Relaxed structures from a DFT study of F on O's site in a stack of orthorhombic Hf0.5Zr0.5O2 between W(001) electrodes

They can include metastable forms and reference structures, such as a clean host or a free molecule. Learned potentials proposed many of the starting structures, and made any amorphous part.

A periodic cell (FHf30O119W78Zr30), relaxed in r2SCAN:
258
Lattice="11.3919 0 0 0.3881 11.6729 0 0.2704 -0.4301 26.0584" pbc="T T T"
W 2.192 0.507 0.001
W 9.497 11.278 0.05
W 10.865 2.339 0.086
W 3.859 3.255 0.119
W 8.319 4.109 0.093
W 10.184 6.887 0.067
W 7.26 10.878 1.417
W 11.277 0.111 1.458
W 4.304 1.023 1.465
W 8.688 1.915 1.466
W 1.709 2.819 1.49
W 6.122 3.719 1.457
W 10.558 4.625 1.457
W 3.595 5.468 1.542
W 7.984 6.418 1.472
W 1.002 7.313 1.475
W 5.436 8.239 1.493
W 9.825 9.084 1.465
W 2.812 9.962 1.47
W 2.095 0.563 3.093
W 6.495 1.481 3.096
W 10.902 2.379 3.101
W 3.913 3.26 3.138
W 8.336 4.174 3.116
W 1.339 5.054 3.083
W 5.784 5.966 3.09
W 10.176 6.861 3.116
W 3.211 7.735 3.071
W 7.613 8.646 3.086
W 0.639 9.536 3.114
W 5.036 10.433 3.07
W 9.468 11.34 3.078
W 7.257 10.908 4.531
W 11.294 0.126 4.606
W 4.29 1.016 4.593
W 8.703 1.941 4.608
W 1.719 2.817 4.615
W 6.128 3.733 4.604
W 10.512 4.632 4.627
W 0.99 7.298 4.637
W 9.843 9.095 4.649
W 2.844 9.995 4.606
W 3.547 5.507 4.656
W 7.973 6.437 4.656
W 5.41 8.196 4.653
W 6.529 1.538 6.231
W 10.901 2.39 6.199
W 1.293 5.002 6.221
W 5.754 5.918 6.207
W 3.174 7.75 6.211
W 7.642 8.74 6.237
W 0.685 9.574 6.245
W 5.032 10.408 6.204
W 9.466 11.338 6.174
W 2.085 0.558 6.279
W 3.918 3.288 6.274
W 8.272 4.193 6.274
W 10.159 6.847 6.298
W 7.245 11.002 7.479
W 4.334 1.032 7.59
W 11.142 0.111 7.681
W 8.93 1.95 7.698
W 1.704 2.831 7.676
W 6.051 3.762 7.74
W 10.358 4.603 7.742
W 0.991 7.28 7.69
W 2.936 9.953 7.706
W 3.444 5.546 7.831
W 7.894 6.76 7.814
W 5.397 7.851 7.83
W 10.132 9.09 7.893
O 9.877 0.967 9.327
O 1.928 6.147 9.268
O 4.418 6.842 9.298
O 7.184 11.075 9.382
O 4.401 0.939 9.602
O 0.868 2.421 9.624
Hf 2.358 0.71 9.745
O 6.049 3.375 9.724
O 10.957 4.774 9.732
O 3.16 10.311 9.669
O 9.675 9.695 9.778
Hf 7.72 9.153 9.928
Hf 6.349 1.304 10.225
Hf 9.107 5.949 10.207
Hf 10.247 2.811 10.329
Hf 1.732 4.263 10.28
Hf 5.493 5.268 10.356
Hf 4.266 8.773 10.389
Hf 11.02 11.105 10.542
Hf 0.932 7.477 10.553
O 3.566 4.646 11.225
O 6.066 9.18 11.247
O 1.13 -0.083 11.373
O 2.602 2.153 11.419
O 7.938 2.209 11.378
O 7.359 5.856 11.434
O 10.516 6.899 11.398
O 11.789 9.254 11.4
O 9.357 4.325 11.546
O 2.651 8.111 11.562
O 7.433 11.449 11.633
O 4.932 6.92 11.681
O 10.413 1.313 11.812
O 8.325 8.326 11.806
O 0.419 3.537 11.885
O 1.403 5.88 11.858
O 5.229 1.387 12.051
O 3.955 10.37 12.077
O 5.736 4.15 12.222
O 9.919 10.667 12.257
Zr 0.958 1.673 12.688
Zr 4.117 2.951 12.666
Zr 7.658 3.961 12.73
Zr 6.587 7.585 12.743
Zr 2.084 9.957 12.718
Zr 8.493 0.674 12.767
Zr 11.001 5.2 12.848
Zr 3.304 6.293 12.774
Zr 10.108 8.702 12.755
Zr 5.766 11.032 12.752
O 1.057 -0.053 13.945
O 5.958 9.261 13.918
O 2.607 2.113 13.993
O 7.929 2.331 14.02
O 9.451 4.479 14.029
O 3.42 4.622 13.971
O 10.392 6.954 13.968
O 0.535 9.115 13.975
O 7.079 -0.204 14.11
O 5.005 6.772 14.138
O 11.537 2.656 14.436
O 2.531 7.347 14.382
O 4.621 0.262 14.545
O 7.045 5.017 14.502
O 0.794 5.261 14.536
O 7.754 7.589 14.471
O 9.742 0.621 14.563
O 5.239 2.939 14.598
O 9.497 9.555 14.6
O 3.178 9.902 14.596
Hf 11.182 10.702 15.24
Hf 2.73 0.255 15.291
Hf 6.302 1.38 15.32
Hf 9.673 2.609 15.285
Hf 1.877 3.659 15.309
Hf 5.148 4.922 15.345
Hf 8.744 6.017 15.322
Hf 0.658 7.303 15.278
Hf 4.246 8.33 15.336
Hf 7.584 9.615 15.305
O 0.905 -0.221 16.533
O 2.441 1.921 16.53
O 9.369 4.29 16.529
O 3.381 4.385 16.54
O 10.288 6.798 16.516
O 11.816 8.961 16.545
O 5.789 9.089 16.496
O 7.84 2.132 16.564
O 7.301 11.276 16.558
O 4.835 6.598 16.687
O 10.304 1.691 17.005
O 0.688 3.687 17.006
O 1.36 6.353 16.999
O 10.037 10.704 16.976
O 5.176 1.381 17.062
O 5.836 4.014 17.113
O 7.592 6.042 17.057
O 3.095 8.366 17.05
O 8.205 8.683 17.071
O 3.739 11.027 17.062
Zr 8.617 0.565 17.781
Zr 0.767 1.648 17.843
Zr 11.044 5.248 17.822
Zr 10.102 8.724 17.823
Zr 2.035 9.914 17.817
Zr 5.622 11.037 17.814
Zr 4.121 2.909 17.887
Zr 7.735 3.993 17.867
Zr 6.476 7.561 17.854
Zr 3.101 6.412 18.017
O 7.062 -0.133 19.05
O 9.481 4.6 19.035
O 2.538 2.252 19.072
O 3.57 4.699 19.116
O 10.456 7.081 19.058
O 0.562 9.269 19.14
O 5.913 9.372 19.065
O 1.125 0.008 19.181
O 8.032 2.333 19.194
O 5.021 6.943 19.307
O 9.832 0.586 19.411
O 11.462 2.702 19.513
O 0.896 5.297 19.496
O 7.803 7.672 19.529
O 3.324 9.882 19.53
O 4.668 0.366 19.561
O 7.031 5.005 19.625
O 9.498 9.768 19.558
O 5.273 2.922 19.735
O 2.549 7.416 19.733
Hf 7.591 9.669 20.158
Hf 1.757 3.704 20.313
Hf 8.824 6.102 20.277
Hf 2.855 0.081 20.397
Hf 6.498 1.37 20.413
Hf 5.157 5.063 20.384
Hf 9.689 2.422 20.524
Hf 0.506 7.568 20.506
Hf 11.284 10.799 20.482
Hf 4.269 8.446 20.632
O 10.329 6.622 21.498
O 7.574 11.166 21.517
O 2.542 1.808 21.599
O 9.446 4.29 21.624
O 11.142 9.113 21.625
O 10.473 0.918 21.735
O 3.246 4.46 21.665
O 6.239 8.916 21.699
O 7.925 2.195 21.811
O 1.612 11.14 21.751
O 4.825 6.555 21.917
O 4.171 10.641 21.933
O 0.532 3.362 21.997
O 5.771 3.944 22.044
O 7.626 6.231 21.981
O 1.264 6.371 22.021
O 5.264 1.139 22.076
O 3.028 8.268 22.28
Zr 4.175 2.765 22.455
Zr 0.824 1.313 22.739
Zr 7.637 4.277 22.669
Zr 11.147 5.205 22.744
Zr 6.086 10.909 22.828
Zr 3.021 6.262 23
Zr 6.425 7.396 23.319
Zr 2.836 9.918 23.538
O 8.097 8.405 23.939
F 9.821 10.88 23.902
O 1.513 4.923 24.018
O 2.07 0.287 24.101
O 6.838 0.444 24.111
Zr 8.782 1.361 24.146
O 6.62 5.439 24.135
O 10.414 6.512 24.124
Zr 10.269 8.656 24.068
O 0.954 9.222 24.074
O 5.17 9.468 24.082
O 10.917 1.784 24.205
O 8.699 3.484 24.174
O 3.874 2.987 24.301
W 1.793 4.919 25.896
W 6.745 0.913 26.049
W 6.02 5.73 25.961
W 3.631 7.006 26.004
W 7.943 8.231 26.006
W 5.094 9.966 26.007
W 0.929 9.108 26.053

A periodic cell (FHf30O119W78Zr30), relaxed in r2SCAN:
258
Lattice="11.3919 0 0 0.3881 11.6729 0 0.2704 -0.4301 26.0584" pbc="T T T"
W 10.695 2.188 0.011
W 4.936 10.305 0.004
W 3.884 3.207 0.117
W 11.265 0.031 1.441
W 4.275 0.937 1.409
W 8.633 1.81 1.435
W 1.673 2.736 1.436
W 6.139 3.659 1.416
W 2.775 9.939 1.36
W 7.246 10.835 1.4
W 10.559 4.497 1.474
W 3.563 5.422 1.515
W 7.935 6.383 1.471
W 0.976 7.217 1.519
W 5.405 8.208 1.498
W 9.766 8.964 1.48
W 8.31 4.114 3.049
W 0.615 9.464 3.043
W 9.439 11.262 3.019
W 2.076 0.507 3.083
W 6.467 1.427 3.078
W 10.883 2.299 3.077
W 3.893 3.205 3.109
W 1.331 4.991 3.079
W 5.752 5.916 3.066
W 10.146 6.77 3.087
W 3.185 7.699 3.051
W 7.591 8.597 3.092
W 5.019 10.387 3.082
W 7.243 10.854 4.521
W 11.269 0.061 4.575
W 4.267 0.964 4.566
W 8.683 1.883 4.577
W 1.698 2.757 4.591
W 6.104 3.683 4.574
W 10.487 4.567 4.613
W 3.522 5.454 4.64
W 7.944 6.379 4.639
W 0.963 7.231 4.633
W 5.381 8.146 4.64
W 9.826 9.022 4.637
W 2.817 9.944 4.572
W 9.445 11.288 6.141
W 6.509 1.492 6.214
W 10.883 2.334 6.177
W 8.249 4.141 6.231
W 1.27 4.952 6.213
W 5.729 5.869 6.193
W 3.145 7.699 6.194
W 7.622 8.687 6.232
W 0.659 9.521 6.204
W 5.005 10.361 6.207
W 2.061 0.508 6.272
W 3.895 3.241 6.257
W 10.129 6.787 6.278
W 7.226 10.958 7.467
W 4.315 0.993 7.574
W 11.123 0.066 7.663
W 8.925 1.908 7.691
W 1.675 2.779 7.669
W 6.038 3.726 7.721
W 10.317 4.542 7.736
W 0.949 7.246 7.694
W 2.909 9.901 7.7
W 3.418 5.529 7.819
W 7.861 6.701 7.81
W 5.378 7.819 7.827
W 10.134 9.047 7.891
O 9.859 0.946 9.325
O 1.906 6.118 9.27
O 4.394 6.817 9.297
O 7.211 11.066 9.373
O 4.402 0.907 9.598
O 0.841 2.401 9.64
Hf 2.351 0.696 9.732
O 6.022 3.369 9.72
O 10.941 4.749 9.724
O 3.15 10.293 9.664
O 9.68 9.667 9.783
Hf 7.721 9.137 9.913
Hf 6.347 1.306 10.197
Hf 9.128 5.951 10.196
Hf 10.215 2.804 10.329
Hf 1.726 4.237 10.271
Hf 5.51 5.278 10.335
Hf 4.274 8.77 10.373
Hf 11.015 11.09 10.523
Hf 0.939 7.474 10.555
O 3.566 4.65 11.227
O 6.071 9.189 11.249
O 1.125 -0.081 11.371
O 2.602 2.163 11.41
O 7.953 2.228 11.362
O 7.378 5.873 11.442
O 10.528 6.896 11.429
O 11.794 9.251 11.413
O 9.371 4.343 11.568
O 2.662 8.115 11.568
O 7.433 11.474 11.631
O 4.947 6.924 11.678
O 10.414 1.319 11.819
O 8.334 8.343 11.816
O 0.422 3.552 11.906
O 1.412 5.888 11.876
O 5.231 1.407 12.051
O 3.958 10.394 12.08
O 5.745 4.173 12.225
O 9.924 10.673 12.27
Zr 4.12 2.97 12.649
Zr 0.96 1.684 12.674
Zr 7.665 3.987 12.729
Zr 6.598 7.603 12.735
Zr 2.088 9.971 12.708
Zr 5.771 11.052 12.749
Zr 8.499 0.691 12.758
Zr 3.311 6.307 12.763
Zr 10.115 8.714 12.769
Zr 11.013 5.217 12.855
O 1.059 -0.036 13.937
O 5.959 9.279 13.928
O 2.615 2.13 13.99
O 7.934 2.351 14.008
O 3.421 4.64 13.976
O 10.402 6.976 14.017
O 0.548 9.13 13.994
O 7.086 -0.188 14.116
O 9.466 4.5 14.056
O 5.016 6.791 14.143
O 2.549 7.359 14.406
O 11.557 2.679 14.462
O 7.07 5.046 14.524
O 7.768 7.622 14.481
O 4.635 0.289 14.558
O 9.745 0.651 14.587
O 5.246 2.975 14.604
O 0.801 5.292 14.572
O 9.509 9.581 14.625
O 3.19 9.928 14.601
Hf 11.189 10.726 15.243
Hf 2.733 0.283 15.275
Hf 6.306 1.415 15.314
Hf 9.678 2.647 15.282
Hf 1.892 3.69 15.3
Hf 5.158 4.956 15.333
Hf 8.772 6.061 15.331
Hf 0.687 7.326 15.306
Hf 4.271 8.364 15.331
Hf 7.592 9.639 15.313
O 0.922 -0.178 16.512
O 2.474 1.967 16.541
O 7.859 2.178 16.539
O 5.809 9.119 16.507
O 9.402 4.338 16.572
O 3.382 4.453 16.556
O 10.303 6.836 16.593
O 11.826 8.993 16.569
O 7.322 11.317 16.571
O 4.874 6.635 16.712
O 10.322 1.744 17.015
O 0.717 3.742 17.038
O 10.067 10.729 17.02
O 5.203 1.438 17.087
O 5.843 4.057 17.106
O 7.621 6.105 17.064
O 1.365 6.4 17.076
O 3.119 8.401 17.056
O 8.229 8.731 17.106
O 3.754 11.061 17.054
Zr 8.623 0.618 17.747
Zr 0.801 1.703 17.828
Zr 7.726 4.085 17.849
Zr 2.05 9.952 17.802
Zr 5.628 11.075 17.809
Zr 4.119 2.975 17.895
Zr 11.065 5.274 17.868
Zr 6.491 7.608 17.904
Zr 10.12 8.736 17.858
Zr 3.157 6.459 18.026
O 7.095 -0.08 19.082
O 1.142 0.039 19.106
O 2.559 2.322 19.116
O 8.01 2.401 19.14
O 9.51 4.574 19.141
O 3.619 4.779 19.148
O 5.97 9.443 19.051
O 10.448 7.09 19.202
O 0.579 9.287 19.166
O 9.855 0.687 19.386
O 5.02 7.045 19.361
O 11.512 2.725 19.543
O 3.324 9.929 19.524
O 4.675 0.421 19.56
O 7.039 5.125 19.573
O 0.876 5.343 19.588
O 7.852 7.728 19.585
O 9.538 9.814 19.601
O 5.289 2.995 19.739
O 2.533 7.46 19.782
Hf 7.618 9.721 20.177
Hf 6.449 1.447 20.33
Hf 2.849 0.119 20.427
Hf 9.682 2.605 20.385
Hf 1.774 3.753 20.409
Hf 8.812 6.137 20.404
Hf 11.291 10.9 20.361
Hf 5.198 5.166 20.452
Hf 0.575 7.532 20.532
Hf 4.212 8.545 20.739
O 1.107 -0.318 21.598
O 7.756 11.155 21.64
O 2.566 1.846 21.677
O 7.953 2.191 21.712
O 9.443 4.332 21.689
O 3.313 4.482 21.689
O 6.253 8.975 21.679
O 11.213 9.208 21.689
O 10.311 0.993 21.779
O 10.188 6.842 21.852
O 4.172 10.608 21.887
O 5.896 3.968 22.042
O 7.534 6.237 21.989
O 4.788 6.632 21.976
O 5.333 1.143 22.052
O 0.508 3.412 22.057
O 1.211 6.361 22.059
O 2.945 8.31 22.359
Zr 4.256 2.801 22.451
Zr 0.813 1.292 22.798
Zr 6.083 10.884 22.798
Zr 7.705 4.312 22.877
Zr 11.127 5.178 22.963
Zr 2.971 6.31 23.11
Zr 8.736 1.111 23.317
Zr 6.351 7.406 23.368
Zr 10.163 8.603 23.377
F 9.79 10.754 23.693
O 8.159 8.324 23.9
Zr 3.072 9.662 23.944
O 1.537 4.877 24.025
O 5.285 9.423 24.037
O 1.977 0.073 24.067
O 6.945 0.333 24.13
O 10.664 1.681 24.13
O 8.158 2.848 24.235
O 6.582 5.451 24.167
O 3.934 2.906 24.294
O 9.564 5.065 24.369
O 11.251 7.264 24.402
W 0.671 8.704 25.82
W 1.723 4.873 25.949
W 3.553 7.086 25.943
W 6.737 0.875 26.037
W 8.728 3.829 26.006
W 5.933 5.737 25.987
W 10.419 6.177 26.005
W 7.921 8.221 26.007
W 10.017 10.56 25.985
W 2.297 0.082 26.051

A periodic cell (Hf30O120W78Zr30), relaxed in r2SCAN:
258
Lattice="11.3919 0 0 0.3881 11.6729 0 0.2704 -0.4301 26.0584" pbc="T T T"
W 10.199 6.9 0.05
W 0.659 9.57 0.003
W 9.496 11.355 -0.001
W 10.856 2.358 0.068
W 3.927 3.271 0.118
W 8.294 4.143 0.057
W 11.269 0.137 1.446
W 8.681 1.934 1.423
W 10.552 4.641 1.438
W 9.815 9.11 1.447
W 2.821 9.992 1.439
W 7.257 10.889 1.419
W 4.253 1.059 1.513
W 1.705 2.843 1.469
W 6.141 3.733 1.462
W 3.599 5.491 1.526
W 7.99 6.437 1.462
W 0.998 7.339 1.477
W 5.442 8.257 1.499
W 2.08 0.588 3.098
W 6.486 1.493 3.059
W 10.897 2.401 3.088
W 3.912 3.289 3.142
W 8.339 4.191 3.106
W 1.338 5.07 3.072
W 5.787 5.99 3.086
W 10.178 6.88 3.108
W 3.211 7.759 3.067
W 7.619 8.668 3.09
W 0.643 9.561 3.102
W 5.028 10.453 3.058
W 9.467 11.355 3.069
W 7.253 10.926 4.529
W 11.29 0.145 4.598
W 4.285 1.038 4.599
W 8.699 1.954 4.584
W 1.721 2.838 4.607
W 6.129 3.748 4.6
W 10.512 4.651 4.615
W 3.547 5.53 4.648
W 7.974 6.453 4.649
W 0.992 7.32 4.629
W 5.411 8.217 4.65
W 9.842 9.118 4.641
W 2.842 10.016 4.6
W 6.523 1.553 6.209
W 10.897 2.408 6.192
W 1.291 5.021 6.216
W 5.757 5.934 6.203
W 3.175 7.768 6.208
W 7.641 8.758 6.237
W 0.685 9.593 6.236
W 5.03 10.427 6.193
W 9.462 11.355 6.172
W 2.083 0.577 6.279
W 3.915 3.311 6.272
W 8.275 4.205 6.267
W 10.158 6.864 6.292
W 7.237 11.018 7.477
W 4.336 1.053 7.588
W 11.145 0.124 7.676
W 8.921 1.953 7.686
W 1.698 2.841 7.67
W 6.053 3.778 7.736
W 10.361 4.628 7.736
W 0.989 7.298 7.689
W 2.938 9.96 7.705
W 3.447 5.567 7.826
W 7.897 6.778 7.814
W 5.396 7.866 7.83
W 10.135 9.102 7.893
O 9.874 0.979 9.325
O 1.927 6.157 9.267
O 4.422 6.851 9.298
O 7.162 11.078 9.382
O 4.397 0.958 9.599
O 0.866 2.431 9.63
Hf 2.352 0.719 9.739
O 6.049 3.379 9.724
O 10.96 4.784 9.738
O 3.163 10.322 9.671
O 9.668 9.707 9.781
Hf 7.716 9.163 9.931
Hf 6.345 1.308 10.226
Hf 9.1 5.942 10.2
Hf 10.256 2.818 10.32
Hf 1.728 4.274 10.27
Hf 5.49 5.27 10.354
Hf 4.261 8.778 10.386
Hf 0.924 7.482 10.549
Hf 11.014 11.113 10.534
O 3.562 4.646 11.229
O 6.058 9.184 11.255
O 1.123 -0.079 11.373
O 2.602 2.143 11.426
O 7.919 2.212 11.397
O 7.359 5.859 11.446
O 10.504 6.904 11.396
O 11.787 9.258 11.398
O 9.359 4.322 11.556
O 2.648 8.112 11.565
O 7.442 11.443 11.636
O 4.928 6.92 11.682
O 10.405 1.323 11.813
O 8.317 8.345 11.822
O 0.427 3.54 11.9
O 1.395 5.888 11.861
O 5.225 1.375 12.058
O 3.95 10.375 12.087
O 5.734 4.147 12.232
O 9.935 10.672 12.275
Zr 0.954 1.67 12.688
Zr 4.112 2.944 12.665
Zr 7.657 3.953 12.737
Zr 6.585 7.581 12.739
Zr 2.078 9.957 12.711
Zr 8.494 0.673 12.774
Zr 10.992 5.202 12.841
Zr 3.298 6.29 12.769
Zr 10.108 8.702 12.754
Zr 5.77 11.024 12.752
O 1.055 -0.061 13.945
O 5.952 9.252 13.93
O 2.605 2.104 13.998
O 7.932 2.325 14.033
O 9.456 4.469 14.049
O 3.414 4.613 13.969
O 10.387 6.951 13.971
O 0.537 9.104 13.977
O 7.078 -0.213 14.12
O 5.005 6.76 14.136
O 2.535 7.33 14.398
O 11.539 2.637 14.462
O 7.048 5 14.529
O 0.787 5.251 14.541
O 7.746 7.576 14.481
O 4.624 0.248 14.558
O 9.742 0.615 14.584
O 5.234 2.925 14.605
O 9.496 9.545 14.613
O 3.176 9.891 14.603
Hf 11.183 10.69 15.242
Hf 2.731 0.24 15.289
Hf 6.298 1.369 15.329
Hf 9.673 2.597 15.305
Hf 1.87 3.653 15.307
Hf 5.139 4.914 15.331
Hf 8.746 6.012 15.328
Hf 0.657 7.291 15.279
Hf 4.252 8.322 15.335
Hf 7.581 9.604 15.309
O 0.911 -0.232 16.528
O 2.457 1.914 16.535
O 3.375 4.388 16.539
O 10.292 6.787 16.518
O 5.787 9.084 16.512
O 7.846 2.113 16.568
O 9.376 4.284 16.566
O 11.821 8.95 16.552
O 7.308 11.26 16.576
O 4.854 6.587 16.688
O 10.3 1.683 17.043
O 0.695 3.673 17.03
O 1.349 6.337 17.015
O 10.048 10.694 16.995
O 5.184 1.362 17.084
O 5.83 3.999 17.103
O 7.614 6.033 17.089
O 3.106 8.352 17.058
O 8.203 8.664 17.075
O 3.739 11.013 17.076
Zr 8.611 0.544 17.797
Zr 0.787 1.625 17.84
Zr 11.046 5.236 17.835
Zr 10.095 8.704 17.822
Zr 2.042 9.9 17.823
Zr 5.622 11.013 17.827
Zr 4.109 2.897 17.877
Zr 7.709 3.984 17.855
Zr 6.481 7.553 17.872
Zr 3.109 6.398 18.009
O 7.055 -0.159 19.081
O 1.122 -0.025 19.147
O 2.557 2.21 19.09
O 9.512 4.481 19.128
O 3.562 4.679 19.113
O 10.433 7.045 19.051
O 0.543 9.253 19.139
O 5.913 9.352 19.086
O 7.982 2.321 19.169
O 5.018 6.915 19.311
O 9.805 0.597 19.462
O 0.882 5.263 19.515
O 4.667 0.329 19.595
O 11.503 2.627 19.562
O 7.034 4.989 19.616
O 7.797 7.66 19.567
O 9.477 9.752 19.555
O 3.315 9.871 19.576
O 5.266 2.904 19.718
O 2.54 7.397 19.721
Hf 7.577 9.668 20.212
Hf 1.782 3.687 20.331
Hf 8.799 6.076 20.305
Hf 2.836 0.079 20.427
Hf 6.446 1.341 20.409
Hf 9.652 2.535 20.406
Hf 5.151 5.036 20.389
Hf 11.267 10.772 20.443
Hf 0.502 7.542 20.502
Hf 4.28 8.416 20.639
O 10.34 6.578 21.48
O 2.556 1.809 21.637
O 11.139 9.101 21.616
O 7.603 11.149 21.599
O 9.452 4.236 21.745
O 3.283 4.444 21.658
O 6.196 8.92 21.715
O 1.513 11.239 21.686
O 10.324 0.988 21.841
O 7.938 2.148 21.771
O 4.841 6.526 21.92
O 0.583 3.388 22.022
O 5.809 3.899 22.02
O 7.64 6.202 22.003
O 1.287 6.393 22.022
O 4.126 10.714 22.037
O 5.275 1.143 22.101
O 3.067 8.268 22.297
Zr 4.183 2.762 22.497
Zr 0.806 1.338 22.749
Zr 7.62 4.249 22.748
Zr 11.182 5.226 22.774
Zr 6.054 10.91 22.948
Zr 3.037 6.269 23.023
Zr 6.419 7.383 23.338
Zr 8.904 1.122 23.473
Zr 2.881 9.878 23.631
O 6.974 0.569 24.028
O 1.541 4.958 24.016
O 8.081 8.394 23.962
Zr 10.277 8.781 24.049
O 9.834 10.886 23.995
O 1.96 0.272 24.103
O 10.396 6.535 24.12
O 0.977 9.202 24.071
O 5.191 9.347 24.1
O 10.846 1.845 24.195
O 8.486 3.164 24.226
O 6.627 5.41 24.155
O 3.89 3.148 24.32
W 6.53 0.725 25.925
W 1.791 4.967 25.907
W 5.18 10.146 25.935
W 2.44 0.073 26.042
W 6.005 5.769 25.977
W 3.634 7.063 25.992
W 7.89 8.204 26.015
